Relaxed surfaces of TeCd6Mg14Zn14Se35 (Cm)

Miller indices refer to the conventional cell with roughly a = 13.7 Å, b = 20.6 Å, c = 12.5 Å, beta = 96.2°. A slab's termination, or an adsorbate's site, needn't be the most stable one. Unless it was free, the lattice is the bulk crystal's, which may come from another functional.

A (010) slab (6 Cd, 14 Mg, 35 Se, 1 Te and 14 Zn atoms), relaxed in r2SCAN:
70
Lattice="12.588 0 0 1.6269 13.7161 0 0 0 22.717" pbc="T T F"
Se 7.746 0.514 7.139
Se 5.133 8.406 7.145
Se 10.628 10.215 7.084
Se 0.845 2.516 7.197
Se 6.476 4.456 7.151
Se 12.037 6.371 7.164
Se 3.732 12.295 7.2
Mg 5.905 2.097 7.675
Mg 11.531 4.008 7.722
Mg 4.63 6.033 7.681
Mg 10.121 7.859 7.668
Mg 3.246 9.914 7.718
Mg 8.855 11.853 7.672
Mg 0.319 0.188 7.817
Se 12.425 13.047 8.998
Zn 11.852 10.594 9.138
Zn 8.91 0.998 9.215
Se 4.029 1.436 9.213
Zn 7.649 4.845 9.247
Se 2.724 5.384 9.193
Zn 13.268 6.796 9.218
Zn 6.305 8.791 9.239
Se 1.319 9.211 9.194
Se 6.987 11.2 9.235
Zn 5.049 12.755 9.173
Zn 2.034 2.994 9.286
Se 9.65 3.353 9.273
Se 8.274 7.259 9.265
Se 7.759 0.5 11.359
Cd 5.492 1.912 11.359
Se 0.917 2.468 11.359
Cd 11.272 3.792 11.359
Se 6.408 4.414 11.359
Cd 4.162 5.851 11.359
Se 12.062 6.37 11.359
Cd 9.811 7.768 11.359
Se 5.069 8.36 11.359
Cd 2.76 9.724 11.359
Se 10.717 10.281 11.359
Cd 8.477 11.708 11.359
Se 3.917 12.188 11.359
Te 13.8 12.834 11.359
Zn 2.034 2.994 13.431
Se 9.65 3.353 13.444
Zn 8.91 0.998 13.502
Se 4.029 1.436 13.504
Zn 7.649 4.845 13.47
Se 2.724 5.384 13.524
Zn 13.268 6.796 13.499
Se 8.274 7.259 13.452
Zn 6.305 8.791 13.478
Se 1.319 9.211 13.523
Se 6.987 11.2 13.482
Zn 5.049 12.755 13.544
Zn 11.852 10.594 13.579
Se 12.425 13.047 13.719
Mg 0.319 0.188 14.9
Mg 5.905 2.097 15.042
Mg 11.531 4.008 14.995
Mg 4.63 6.033 15.036
Mg 10.121 7.859 15.049
Mg 3.246 9.914 14.999
Mg 8.855 11.853 15.045
Se 0.845 2.516 15.52
Se 3.732 12.295 15.517
Se 7.746 0.514 15.578
Se 6.476 4.456 15.566
Se 12.037 6.371 15.553
Se 5.133 8.406 15.572
Se 10.628 10.215 15.633

A (201) slab (12 Cd, 28 Mg, 70 Se, 2 Te and 28 Zn atoms), relaxed in r2SCAN with the first 60 atoms held:
140
Lattice="18.2598 0 0 6.5632 17.0395 0 0 0 25.2224" pbc="T T F"
Se 20.892 11.73 10.429
Se 18.456 15.28 10.429
Se 9.648 1.707 10.47
Se 5.061 8.389 10.47
Zn 9.791 4.159 10.645
Se 7.539 5.175 10.629
Zn 7.4 7.641 10.645
Mg 12.061 0.784 10.655
Mg 5.067 10.973 10.655
Cd 20.929 14.366 10.664
Se 16.717 1.518 11.279
Se 14.48 5.013 11.296
Se 12.293 8.439 11.319
Se 9.882 11.711 11.296
Se 7.425 15.055 11.279
Zn 14.543 7.469 11.391
Zn 12.198 10.886 11.391
Cd 0.947 0.65 11.521
Mg 16.865 4.072 11.535
Mg 9.862 14.274 11.535
Se 5.744 1.331 12.111
Se 3.307 4.882 12.111
Se 19.388 8.415 12.113
Se 14.821 15.068 12.113
Se 17.227 11.825 12.218
Mg 8.21 0.597 12.298
Cd 5.796 3.979 12.291
Mg 3.508 7.446 12.298
Zn 19.429 10.916 12.254
Zn 17.169 14.207 12.254
Se 13.098 1.377 12.927
Se 10.617 4.703 12.925
Se 8.205 8.217 12.925
Se 5.992 11.728 12.927
Se 22.023 15.117 12.956
Zn 15.409 0.525 13.138
Mg 13.058 3.941 13.148
Cd 10.694 7.341 13.133
Mg 8.371 10.769 13.148
Zn 6.028 14.19 13.138
Se 15.416 7.753 13.74
Se 12.776 11.599 13.74
Se 2.068 1.419 13.783
Se 17.939 4.71 13.775
Se 10.843 15.047 13.775
Mg 17.987 7.291 13.931
Mg 13.268 14.164 13.931
Zn 4.328 0.476 13.967
Zn 2 3.867 13.967
Te 15.047 10.329 14.528
Se 20.384 11.388 14.53
Se 17.954 14.928 14.53
Se 9.162 1.364 14.551
Se 6.929 4.756 14.579
Se 4.566 8.06 14.551
Mg 11.554 0.434 14.744
Mg 4.558 10.626 14.744
Zn 9.188 3.82 14.765
Zn 6.868 7.201 14.765
Cd 20.425 14.02 14.764
Se 17.059 1.798 7.137
Se 14.863 5.378 7.145
Se 12.684 8.707 7.111
Se 10.361 11.937 7.145
Se 7.809 15.272 7.137
Cd 0.941 0.646 7.845
Mg 16.904 4.159 7.843
Se 17.569 12.06 7.815
Mg 9.957 14.28 7.843
Se 6.096 1.49 7.892
Se 3.581 5.153 7.892
Zn 14.566 7.566 7.945
Se 19.749 8.695 7.88
Zn 12.296 10.873 7.945
Se 15.212 15.304 7.88
Mg 8.428 0.658 8.533
Mg 3.644 7.628 8.533
Te 5.951 4.085 8.567
Zn 19.483 10.936 8.654
Zn 17.208 14.25 8.654
Se 13.471 1.665 8.795
Se 11.003 4.971 8.785
Se 8.594 8.481 8.785
Se 6.395 11.972 8.795
Se 22.39 15.369 8.756
Zn 15.697 0.744 8.914
Mg 13.407 4.19 8.915
Cd 11.038 7.577 8.898
Mg 8.729 11.005 8.915
Zn 6.336 14.381 8.914
Se 2.543 1.746 9.683
Se 18.386 5.068 9.724
Se 15.991 8.455 9.728
Se 13.637 11.883 9.728
Se 11.338 15.336 9.724
Zn 4.771 0.748 9.818
Zn 2.412 4.183 9.818
Mg 18.417 7.639 9.773
Mg 13.748 14.44 9.773
Cd 16.196 11.117 9.875
Se 16.248 1.174 15.389
Se 6.935 14.74 15.389
Se 13.987 4.605 15.487
Se 11.776 8.083 15.494
Se 9.325 11.398 15.487
Cd 0.472 0.324 15.665
Mg 16.4 3.713 15.656
Mg 9.359 13.969 15.656
Zn 13.996 7.037 15.804
Zn 11.597 10.531 15.804
Mg 7.62 0.068 15.968
Cd 5.194 3.565 15.966
Mg 2.803 7.086 15.968
Zn 18.711 10.647 16.023
Zn 16.661 13.633 16.023
Se 5.29 1.002 16.28
Se 2.836 4.576 16.28
Se 18.812 8.166 16.285
Se 14.382 14.62 16.285
Zn 23.438 13.653 16.636
Zn 21.165 16.965 16.636
Cd 9.878 6.781 16.709
Mg 12.255 3.314 16.781
Mg 7.498 10.245 16.781
Se 12.457 0.851 17.114
Se 9.943 4.231 17.07
Se 7.522 7.758 17.07
Se 5.272 11.319 17.114
Se 21.368 14.668 17.198
Cd 14.85 10.193 17.385
Se 17.135 11.762 17.381
Zn 19.445 3.271 17.507
Zn 10.042 16.969 17.507
Mg 17.121 6.727 17.559
Mg 12.432 13.559 17.559
Se 17.379 4.284 17.972
Se 14.88 7.654 17.984
Se 12.491 11.134 17.984
Se 10.244 14.678 17.972
Se 1.464 1.005 18.075

A (11-1) slab (12 Cd, 28 Mg, 70 Se, 2 Te and 28 Zn atoms), relaxed in r2SCAN with the first 70 atoms held:
140
Lattice="12.4291 0 0 -5.5783 16.1661 0 0 0 31.8575" pbc="T T F"
Se 0.702 1.253 11.649
Zn -0.739 9.945 11.644
Mg 5.426 0.871 11.718
Se 1.285 8.551 11.789
Mg 6.177 8.02 12.039
Zn 6.704 15.128 12.236
Se 1.896 15.585 12.213
Se 8.277 6.564 12.352
Cd 0.631 6.1 12.534
Se -3.647 13.782 12.617
Zn 1.31 13.252 12.769
Mg 7.504 4.207 13
Se 2.789 4.626 12.958
Se 3.347 11.905 13.029
Mg 8.211 11.378 13.276
Zn 2.028 2.309 13.43
Se 9.561 2.766 13.494
Se -2.094 9.963 13.687
Cd 2.724 9.467 13.823
Se 4.026 0.948 13.896
Zn 8.963 0.369 13.951
Se 4.862 7.964 14.248
Se 5.43 15.347 14.238
Mg 9.617 7.581 14.294
Mg -2.142 14.69 14.472
Zn 4.09 5.669 14.809
Se -0.755 6.128 14.789
Se -0.003 13.293 14.869
Cd 4.813 12.958 15.002
Zn 10.945 3.797 15.244
Se 6.1 4.283 15.155
Se 0.661 2.592 15.468
Se 6.898 11.336 15.492
Mg -0.719 10.942 15.603
Mg 5.516 1.869 15.788
Se 7.651 0.459 16.084
Zn 6.163 9.035 16.07
Se 1.33 9.461 16.074
Se 8.177 7.647 16.427
Zn 0.681 7.114 16.571
Se 2.712 5.765 16.836
Mg 1.354 14.284 16.819
Se -3.181 14.525 16.87
Te 0.464 0.267 16.995
Mg 7.58 5.225 17.028
Zn -4.209 12.269 17.337
Se 3.415 12.812 17.292
Se 9.717 3.803 17.379
Cd 2.083 3.3 17.639
Se -2.152 10.984 17.741
Zn 2.761 10.477 17.828
Se 4.267 1.848 18.044
Mg 8.934 1.462 18.054
Se 4.794 9.13 18.104
Mg -2.774 8.563 18.311
Se -0.652 7.145 18.645
Zn -1.982 15.739 18.709
Se 10.947 0.003 18.875
Cd 4.147 6.677 18.864
Se 0.006 14.34 19.025
Zn 4.774 13.73 19.118
Se 6.299 5.184 19.244
Mg -1.392 4.796 19.357
Se 6.868 12.482 19.37
Mg -0.681 11.945 19.616
Zn 5.554 2.919 19.882
Se 0.686 3.365 19.894
Se 1.432 10.506 19.913
Cd 6.228 10.025 20.145
Se 7.58 1.544 20.256
Se 6.032 2.234 7.082
Se 6.815 9.398 7.202
Se 0.7 0.269 7.424
Te -0.709 9.05 7.821
Se 1.838 14.539 7.827
Se 1.328 7.531 8.049
Zn 5.88 0.192 8.143
Zn 11.189 1.07 8.222
Se 8.268 5.503 8.281
Mg 6.465 7.272 8.285
Se -3.288 12.605 8.427
Mg 7.242 14.155 8.52
Zn 7.161 3.406 8.74
Se 2.628 3.832 8.7
Zn 0.902 5.358 9.045
Se 3.58 10.75 9.024
Mg 8.042 10.414 9.056
Cd 1.525 12.293 9.066
Se 9.374 1.815 9.337
Mg 2.06 1.433 9.355
Zn 2.786 8.624 9.785
Se -1.502 16.046 9.816
Se -2.185 8.853 9.914
Cd 3.207 15.4 9.874
Zn 9.423 6.404 10.143
Se 4.684 7.069 10.176
Mg -2.208 13.649 10.424
Se 5.475 14.05 10.363
Mg 4.065 4.62 10.639
Se -0.901 5.172 10.589
Zn 4.728 11.698 10.925
Se 6.183 3.226 11.077
Se -0.155 12.238 11.089
Cd 10.967 2.672 11.259
Se 6.798 10.407 11.411
Se 8.247 8.37 20.424
Zn 0.078 1.085 20.474
Mg 0.736 8.166 20.512
Se -3.485 15.843 20.678
Mg 1.445 15.295 20.912
Zn 7.547 6.098 21.125
Se 2.747 6.635 21.214
Se 3.439 13.675 21.242
Se 9.646 4.763 21.502
Cd -4.186 13.402 21.48
Zn 2.003 4.255 21.844
Se -1.884 12.158 21.855
Mg 9.055 2.248 22.121
Se 4.29 3.148 22.066
Mg 2.605 11.334 22.08
Cd 3.97 0.566 22.197
Zn 4.615 7.554 22.416
Zn 9.314 8.758 22.462
Se 4.892 9.989 22.507
Se 11.245 0.919 22.599
Se -0.721 8.266 22.659
Mg 5.152 14.62 22.778
Mg -0.977 5.836 22.91
Zn -0.121 13.297 23.108
Se 6.53 6.5 23.311
Se 0.389 15.565 23.256
Cd 6.454 3.914 23.543
Zn 6.879 10.969 23.629
Mg -1.215 10.549 23.778
Se 7.001 13.334 23.815
Se 0.675 4.346 23.986
Mg 11.065 2.869 24.209
Se 1.099 11.576 24.183
Se 8.753 9.767 24.5
Se 8.488 2.635 24.573
